Relaxed surfaces of NbMn2Si (Fm-3m)

Miller indices refer to the conventional cell with roughly a = 5.8 Å. A slab's termination, or an adsorbate's site, needn't be the most stable one. Unless it was free, the lattice is the bulk crystal's, which may come from another functional.

A (110) slab (20 Mn, 10 Nb and 10 Si atoms, net moment 24.8 μB), relaxed in r2SCAN+rVV10:
40
Lattice="7.1306 0 0 2.3769 6.7228 0 0 0 23.0137" pbc="T T F"
Mn 1.192 0.843 7.348
Nb 5.942 1.681 7.279
Mn 3.562 2.518 7.348
Mn 5.946 4.204 7.348
Nb 3.565 5.042 7.279
Mn 8.315 5.88 7.348
Si 3.565 0 7.463
Si 1.188 3.361 7.463
Mn 4.788 0.865 9.404
Mn 7.096 2.497 9.404
Mn 2.411 4.226 9.404
Mn 4.719 5.858 9.404
Si 0 0 9.467
Nb 2.377 1.681 9.471
Si 4.754 3.361 9.467
Nb 7.131 5.042 9.471
Si 3.565 0 11.507
Mn 1.198 0.847 11.507
Nb 5.942 1.681 11.507
Mn 3.556 2.514 11.507
Si 1.188 3.361 11.507
Mn 5.952 4.209 11.507
Nb 3.565 5.042 11.507
Mn 8.309 5.876 11.507
Si 0 0 13.547
Nb 2.377 1.681 13.543
Si 4.754 3.361 13.547
Nb 7.131 5.042 13.543
Mn 4.788 0.865 13.61
Mn 7.096 2.497 13.61
Mn 2.411 4.226 13.61
Mn 4.719 5.858 13.61
Si 3.565 0 15.55
Si 1.188 3.361 15.55
Mn 1.192 0.843 15.666
Nb 5.942 1.681 15.735
Mn 3.562 2.518 15.666
Mn 5.946 4.204 15.666
Nb 3.565 5.042 15.735
Mn 8.315 5.88 15.666

A (100) slab (16 Mn, 8 Nb and 8 Si atoms, net moment 18.4 μB), relaxed in r2SCAN+rVV10 with the first 16 atoms held:
32
Lattice="4.1169 0 0 0 8.2337 0 0 0 24.9687" pbc="T T F"
Mn 2.058 0 10.301
Mn 0 2.058 10.301
Mn 2.058 4.117 10.301
Mn 0 6.175 10.301
Nb 0 0 11.757
Si 2.058 2.058 11.757
Nb 0 4.117 11.757
Si 2.058 6.175 11.757
Mn 2.058 0 13.212
Mn 0 2.058 13.212
Mn 2.058 4.117 13.212
Mn 0 6.175 13.212
Si 0 0 14.668
Nb 2.058 2.058 14.668
Si 0 4.117 14.668
Nb 2.058 6.175 14.668
Mn 2.058 0 7.15
Mn 0 2.058 7.151
Mn 2.058 4.117 7.15
Mn 0 6.175 7.151
Nb 2.058 2.058 8.826
Nb 2.058 6.175 8.826
Si 0 0 8.893
Si 0 4.117 8.893
Mn 2.058 0 16.188
Mn 0 2.058 16.188
Mn 2.058 4.117 16.188
Mn 0 6.175 16.188
Si 2.058 2.058 17.483
Si 2.058 6.175 17.483
Nb 0 0 17.598
Nb 0 4.117 17.598

A (111) slab (8 Mn, 4 Nb and 4 Si atoms, net moment 7.9 μB), relaxed in r2SCAN+rVV10 with the first 6 atoms held:
16
Lattice="4.1169 0 0 -2.0584 3.5653 0 0 0 27.3852" pbc="T T F"
Si 0 2.377 11.592
Mn 0 0 12.432
Nb 2.058 1.188 13.272
Mn 0 2.377 14.113
Si 0 0 14.953
Mn 2.058 1.188 15.793
Mn 0 0 7.385
Si 2.058 1.188 8.327
Mn 0 2.377 8.907
Nb 0 0 9.931
Mn 2.058 1.188 10.738
Nb 0 2.377 16.589
Mn 0 0 17.596
Si 2.058 1.188 18.318
Mn 0 2.377 19.087
Nb 0 0 19.988

A (331) slab (32 Mn, 16 Nb and 16 Si atoms, net moment 39.8 μB), relaxed in r2SCAN+rVV10:
64
Lattice="4.1169 0 0 0 17.9449 0 0 0 25.4655" pbc="T T F"
Mn 2.058 1.386 7.543
Nb 0 3.108 7.491
Mn 0 10.456 7.744
Si 0 0.004 8.146
Si 2.058 8.923 8.188
Mn 2.058 16.526 8.325
Mn 0 7.49 8.351
Nb 2.058 6.011 8.637
Nb 0 15.078 8.611
Mn 2.058 13.627 8.966
Mn 0 4.749 9.131
Si 2.058 3.318 9.452
Si 0 12.274 9.495
Mn 0 1.983 9.587
Mn 2.058 10.908 9.614
Nb 2.058 0.486 10.058
Nb 0 9.424 10.098
Mn 0 16.965 10.343
Mn 2.058 7.986 10.374
Si 2.058 15.586 10.727
Si 0 6.616 10.784
Mn 2.058 5.224 11.017
Mn 0 14.203 10.979
Nb 2.058 12.76 11.409
Nb 0 3.786 11.452
Mn 2.058 2.361 11.702
Mn 0 11.32 11.728
Si 0 0.942 12.05
Si 2.058 9.91 12.089
Mn 0 8.504 12.404
Mn 2.058 17.479 12.35
Nb 2.058 7.078 12.747
Nb 0 16.061 12.718
Mn 0 5.66 13.115
Mn 2.058 14.635 13.062
Si 2.058 4.253 13.415
Si 0 13.23 13.377
Mn 2.058 11.819 13.737
Mn 0 2.833 13.764
Nb 2.058 1.408 14.014
Nb 0 10.38 14.056
Mn 0 17.916 14.449
Mn 2.058 8.936 14.487
Si 0 7.554 14.739
Si 2.058 16.523 14.682
Mn 2.058 6.174 15.123
Mn 0 15.153 15.091
Nb 0 4.708 15.408
Nb 2.058 13.715 15.367
Mn 2.058 3.212 15.879
Mn 0 12.232 15.851
Si 0 1.877 16.013
Si 2.058 10.865 15.97
Mn 2.058 0.446 16.334
Mn 0 9.512 16.499
Nb 0 17.129 16.828
Nb 2.058 8.062 16.854
Mn 0 6.614 17.14
Mn 2.058 15.65 17.114
Si 2.058 5.19 17.32
Si 0 14.217 17.277
Mn 2.058 12.683 17.722
Mn 0 3.809 17.923
Nb 2.058 2.087 17.974
